Relaxed point defects in K2HgO2 (I4/mmm)

Each is one defect in a periodic cell, named by the atoms that it adds and removes. Nearby atoms may have rearranged, and its site needn't be the most stable one. Unless it was free, the lattice is the bulk crystal's, which may come from another functional.

N in place of one O atom (Hg12K24NO23, charge +1), loosely relaxed in r2SCAN+rVV10:
60
Lattice="7.7067 -7.7067 0 9.6333 1.9267 -6.9552 9.6333 1.9267 6.9552" pbc="T T T"
N 10.619 1.833 -5.074
O 13.64 -2.022 -4.981
O 12.094 1.985 -5.026
K 7.808 -0.058 -4.664
K 15.514 -3.889 -4.642
K 15.373 0.029 -4.607
K 11.582 -0.523 -4.431
K 13.537 -5.802 -2.364
K 9.758 1.903 -2.357
K 13.353 1.951 -2.397
K 9.616 -1.99 -2.32
K 13.562 -1.987 -2.307
K 17.273 -1.86 -2.284
O 7.684 -3.86 -1.963
O 11.595 -3.878 -2.017
O 15.482 -3.908 -2.02
O 23.046 -3.877 -2.031
O 7.783 0.004 -2.044
O 19.248 0.01 -2.012
O 15.338 0.07 -2.002
O 19.255 -3.778 -1.914
O 11.598 -0.073 -1.915
O 3.937 -0.004 -1.801
Hg 23.152 -3.901 -0.051
Hg 7.688 0.027 -0.064
Hg 3.937 -3.876 -0.006
Hg 15.453 -3.894 -0.038
Hg 7.637 -3.79 0.011
Hg 11.599 -3.835 -0.038
Hg 19.25 -0.07 -0.032
Hg 0.31 0.042 -0.043
Hg 15.385 0.071 -0.018
Hg 19.28 -3.837 0.059
Hg 3.396 -0.026 0.083
Hg 11.597 -0.019 0.057
O 15.408 -3.865 1.942
O 23.278 -3.907 1.931
O 11.617 -3.78 1.944
O 19.237 -0.17 1.948
O 7.567 0.045 1.916
O 19.306 -3.897 2.033
O 7.584 -3.692 1.992
O 11.58 0.029 2.032
O 15.452 0.048 1.962
K 13.515 -5.675 2.328
K 21.267 -2.028 2.317
K 13.536 -1.889 2.344
K 9.602 -1.827 2.323
K 9.627 1.926 2.335
K 17.307 -1.968 2.352
K 13.523 1.929 2.418
K 9.552 -5.268 2.53
K 15.41 -3.862 4.608
K 11.593 -3.8 4.63
K 19.244 -3.8 4.591
K 7.692 0.019 4.588
K 11.543 -0.04 4.599
K 15.439 0.017 4.601
O 17.267 -5.765 4.959
O 13.507 -1.895 4.976

N in place of one O atom (Hg12K24NO23, charge +3), loosely relaxed in r2SCAN+rVV10:
60
Lattice="7.7067 -7.7067 0 9.6333 1.9267 -6.9552 9.6333 1.9267 6.9552" pbc="T T T"
N 10.722 1.925 -5.096
O 12.095 1.919 -5.092
O 13.614 -1.985 -4.969
K 15.453 -3.861 -4.615
K 15.431 -0.016 -4.601
K 11.568 -0.552 -4.388
K 13.541 -5.777 -2.358
K 9.59 -1.985 -2.301
K 13.557 -1.991 -2.278
K 17.285 -1.877 -2.278
K 9.721 1.906 -2.315
K 13.392 1.934 -2.339
O 7.691 -3.885 -1.964
O 11.575 -3.864 -2.014
O 15.485 -3.9 -2
O 23.055 -3.885 -2.028
O 7.771 0.013 -2.027
O 19.253 0.005 -2.025
O 15.344 0.052 -1.995
O 19.265 -3.806 -1.921
O 11.584 -0.057 -1.915
O 3.963 0.013 -1.861
Hg 23.15 -3.892 -0.052
Hg 7.68 0.025 -0.054
Hg 15.461 -3.886 -0.022
Hg 3.926 -3.848 0.008
Hg 7.659 -3.841 0.005
Hg 11.603 -3.829 -0.041
Hg 19.268 -3.842 0.048
Hg 0.332 -0.007 -0.047
Hg 3.43 0.003 -0.003
Hg 19.233 -0.039 -0.049
Hg 15.375 0.052 -0.017
Hg 11.578 -0.012 0.052
O 23.257 -3.888 1.926
O 11.649 -3.774 1.936
O 19.199 -0.088 1.928
O 7.57 0.028 1.92
O 15.427 -3.858 1.953
O 19.279 -3.879 2.016
O 7.619 -3.792 1.984
O 11.561 0.035 2.019
O 15.415 0.043 1.957
K 13.543 -5.672 2.327
K 21.247 -2.007 2.308
K 13.535 -1.893 2.341
K 17.302 -1.948 2.343
K 9.602 -1.841 2.3
K 17.351 1.848 2.326
K 9.611 1.919 2.338
K 13.508 1.938 2.38
K 9.652 -5.237 2.557
K 15.389 -3.842 4.608
K 19.255 -3.779 4.564
K 11.562 -0.075 4.567
K 7.671 -0.008 4.577
K 15.453 0.001 4.608
K 11.615 -3.787 4.654
O 17.229 -5.79 5.017
O 13.514 -1.885 4.994

N in place of one O atom (Hg12K24NO23, charge +2, atomic moments summing to 0.7 μB), relaxed in r2SCAN+rVV10:
60
Lattice="7.7067 -7.7067 0 9.6333 1.9267 -6.9552 9.6333 1.9267 6.9552" pbc="T T T"
N 10.69 1.922 -5.093
O 12.06 1.931 -5.09
O 13.608 -1.97 -4.967
K 15.437 -3.85 -4.602
K 15.44 -0.028 -4.585
K 11.562 -0.557 -4.374
K 13.547 -5.771 -2.366
K 9.594 -1.984 -2.303
K 13.556 -1.982 -2.268
K 17.286 -1.877 -2.265
K 9.722 1.914 -2.277
K 13.409 1.938 -2.305
O 7.689 -3.881 -1.966
O 11.577 -3.868 -2.025
O 15.48 -3.894 -2.005
O 23.071 -3.873 -2.028
O 7.765 0.01 -2.036
O 15.354 0.044 -1.996
O 19.259 0.002 -2.03
O 19.273 -3.807 -1.918
O 3.962 0.015 -1.861
O 11.585 -0.048 -1.923
Hg 0.306 -0.012 -0.073
Hg 7.673 0.017 -0.059
Hg 19.236 -0.032 -0.052
Hg 15.462 -3.877 -0.023
Hg 23.163 -3.883 -0.049
Hg 3.922 -3.845 0.006
Hg 7.657 -3.848 0.006
Hg 11.606 -3.843 -0.047
Hg 3.405 0.013 -0.008
Hg 11.585 -0.014 0.049
Hg 15.379 0.042 -0.013
Hg 19.278 -3.839 0.053
O 23.267 -3.88 1.932
O 11.653 -3.805 1.935
O 19.201 -0.076 1.929
O 7.565 0.018 1.921
O 15.436 -3.854 1.954
O 19.292 -3.875 2.024
O 7.617 -3.8 1.988
O 11.566 0.023 2.02
O 15.414 0.028 1.965
K 13.566 -5.663 2.339
K 21.246 -2.01 2.302
K 13.534 -1.897 2.337
K 17.309 -1.948 2.339
K 9.608 -1.843 2.302
K 17.327 1.836 2.325
K 9.625 1.922 2.321
K 13.512 1.935 2.371
K 9.64 -5.225 2.591
K 19.251 -3.769 4.549
K 15.389 -3.837 4.593
K 11.56 -0.083 4.551
K 7.666 -0.012 4.574
K 15.45 -0.006 4.597
K 11.622 -3.796 4.657
O 17.24 -5.79 4.984
O 13.511 -1.883 4.99
